Relaxed crystal structures

Sr2AgIn3 (Cm), relaxed in r2SCAN:
{"group": "Cm", "cell": {"a": 11.721, "b": 4.943, "c": 8.017, "beta": 132.19}, "sites": [["Sr", "2a", 0, 0, 0], ["Sr", "2a", 0.0885, 0, 0.5923], ["Ag", "2a", 0.3786, 0, 0.5782], ["In", "2a", 0.3838, 0, 0.1954], ["In", "2a", 0.6992, 0, 1.0032], ["In", "2a", 0.7161, 0, 0.4092]]}

Sr2AlGe3 (P3m1), relaxed in r2SCAN:
{"group": "P3m1", "cell": {"a": 4.211, "c": 10.012}, "sites": [["Sr", "1a", 0, 0, 0], ["Sr", "1a", 0, 0, 0.4953], ["Al", "1b", "1/3", "2/3", 0.2631], ["Ge", "1c", "2/3", "1/3", 0.2255], ["Ge", "1b", "1/3", "2/3", 0.7968], ["Ge", "1c", "2/3", "1/3", 0.7018]]}

Sr2ZnSi3 (Fmmm), relaxed in r2SCAN:
{"group": "Fmmm", "cell": {"a": 8.248, "b": 9.421, "c": 14.28}, "sites": [["Sr", "8f", 0.25, 0.25, 0.25], ["Sr", "8h", 0, 0.2446, 0], ["Zn", "8i", 0, 0, 0.3337], ["Si", "8i", 0, 0, 0.1659], ["Si", "16n", 0.2496, 0, 0.4169]]}
